Relaxed structures: P63mc AlN(11-20) on R-3m B6O(01-12)

1 cell of AlN(11-20) on 1 of B6O(01-12), with [0001] along [01-1-1]; the film is strained by +3.2% and +0.0% in the plane and −0.6% along its normal. The learned potential PET-MAD placed the film on the substrate, for up to three pairs of terminations. DFT then relaxed up to 6 Å on each side of the interface, with the rest of the substrate held and the rest of the film rigid, and the same atoms of each slab alone.

The interface (24 Al, 60 B, 24 N and 10 O atoms), relaxed in r2SCAN+rVV10:
118
Lattice="5.1304 0 0 0 5.3727 0 0 0 50.4" pbc="T T F"
B 0.871 2.69 7.304
B 2.248 1.88 7.566
B 2.247 3.498 7.571
O 0.12 0.002 7.877
B 0.741 1.202 8.231
B 0.742 4.173 8.231
B 3.31 2.689 8.666
B 4.955 2.688 8.698
B 2.32 1.252 9.167
B 2.316 4.124 9.17
O 2.938 0 9.622
B 0.782 1.81 9.932
B 0.781 3.564 9.934
B 2.293 2.687 10.182
B 3.664 0 10.914
B 0.052 0.896 11.144
B 0.05 4.478 11.146
O 2.999 2.687 11.497
B 3.636 1.412 11.937
B 3.636 3.961 11.937
B 0.977 0 12.375
B 2.665 0 12.407
B 0.006 1.412 12.845
B 0.006 3.961 12.845
O 0.632 2.686 13.294
B 3.597 0.89 13.635
B 3.597 4.483 13.635
B 5.115 0 13.885
B 1.341 2.686 14.603
B 2.858 1.796 14.853
B 2.858 3.576 14.853
O 0.693 0 15.194
B 1.319 1.275 15.643
B 1.319 4.098 15.643
B 0.348 2.686 16.114
B 3.791 2.686 16.081
B 2.819 1.275 16.551
B 2.819 4.098 16.551
O 3.445 0 17
B 1.28 1.796 17.341
B 1.28 3.576 17.341
B 2.797 2.686 17.591
B 4.154 0 18.31
B 0.541 0.89 18.559
B 0.541 4.483 18.559
O 3.507 2.686 18.9
B 4.132 1.412 19.349
B 4.132 3.961 19.349
B 1.473 0 19.787
B 3.161 0 19.82
B 0.502 1.412 20.257
B 0.502 3.961 20.257
O 1.131 2.687 20.708
B 4.089 0.886 21.046
B 4.095 4.478 21.044
B 0.479 0.004 21.293
B 1.837 2.695 22.022
B 3.359 1.772 22.286
B 3.358 3.57 22.265
O 1.178 0.017 22.604
B 1.803 1.287 23.081
B 1.813 4.13 23.052
B 0.849 2.722 23.518
B 4.299 2.667 23.487
B 3.341 4.102 23.932
B 3.31 1.223 24.011
O 3.861 5.323 24.585
B 1.797 1.831 24.724
B 1.829 3.618 24.758
B 3.37 2.63 24.981
N 1.528 4.24 26.192
N 4.032 2.763 26.348
Al 3.406 4.548 26.284
Al 0.771 2.458 26.372
Al 0.85 5.256 27.687
N 4.051 0.023 27.774
Al 3.353 1.784 27.814
N 1.457 1.655 27.898
N 4.025 2.661 29.345
N 1.461 4.399 29.29
Al 3.394 4.443 29.315
Al 0.818 2.615 29.367
Al 0.83 5.318 30.846
N 1.464 1.73 30.896
Al 3.389 1.748 30.876
N 4.025 5.333 30.86
Al 0.826 2.643 32.411
N 4.026 2.645 32.41
N 1.46 4.43 32.411
Al 3.391 4.432 32.411
N 1.46 1.744 33.953
Al 3.391 1.745 33.952
Al 0.826 5.33 33.952
N 4.026 5.331 33.952
Al 0.826 2.643 35.494
N 4.026 2.645 35.494
N 1.46 4.43 35.494
Al 3.391 4.432 35.494
N 1.46 1.744 37.036
Al 3.391 1.745 37.036
Al 0.826 5.33 37.036
N 4.026 5.331 37.035
Al 0.825 2.645 38.573
N 4.028 2.646 38.574
N 1.463 4.429 38.574
Al 3.39 4.43 38.573
Al 3.392 1.741 40.096
N 1.46 1.752 40.114
Al 0.827 5.334 40.096
N 4.026 5.323 40.113
N 4.04 2.648 41.665
Al 0.839 2.657 41.7
N 1.474 4.429 41.666
Al 3.404 4.419 41.701
Al 0.725 0.129 42.988
Al 3.29 1.574 42.986
N 1.52 1.726 43.149
N 4.086 5.35 43.149

The strained slab of P63mc AlN(11-20) alone (24 Al and 24 N atoms), relaxed in r2SCAN+rVV10:
48
Lattice="5.1304 0 0 0 5.3727 0 0 0 30.24" pbc="T T F"
N 4.103 2.641 6.677
N 1.537 4.392 6.678
Al 0.746 2.79 6.842
Al 3.311 4.243 6.842
Al 3.426 1.712 8.133
Al 0.861 5.32 8.133
N 1.496 1.722 8.171
N 4.061 5.311 8.171
Al 0.848 2.626 9.737
N 4.045 2.615 9.723
N 1.48 4.417 9.723
Al 3.414 4.407 9.737
N 1.484 1.722 11.267
Al 3.414 1.724 11.263
Al 0.848 5.309 11.264
N 4.049 5.31 11.268
Al 0.848 2.622 12.808
N 4.048 2.623 12.807
N 1.482 4.409 12.808
Al 3.413 4.41 12.807
N 1.482 1.722 14.349
Al 3.413 1.724 14.349
Al 0.848 5.308 14.349
N 4.048 5.31 14.349
Al 0.848 2.622 15.891
N 4.048 2.623 15.891
N 1.482 4.409 15.891
Al 3.413 4.41 15.891
N 1.482 1.722 17.433
Al 3.413 1.724 17.432
Al 0.848 5.308 17.433
N 4.048 5.31 17.432
Al 0.847 2.623 18.969
N 4.05 2.624 18.971
N 1.485 4.408 18.971
Al 3.412 4.408 18.969
N 1.482 1.731 20.51
Al 3.414 1.719 20.492
Al 0.849 5.313 20.492
N 4.047 5.301 20.51
Al 0.861 2.636 22.097
N 4.062 2.626 22.062
N 1.496 4.407 22.063
Al 3.425 4.397 22.098
Al 0.747 0.108 23.385
Al 3.312 1.552 23.383
N 1.542 1.705 23.546
N 4.108 5.328 23.546
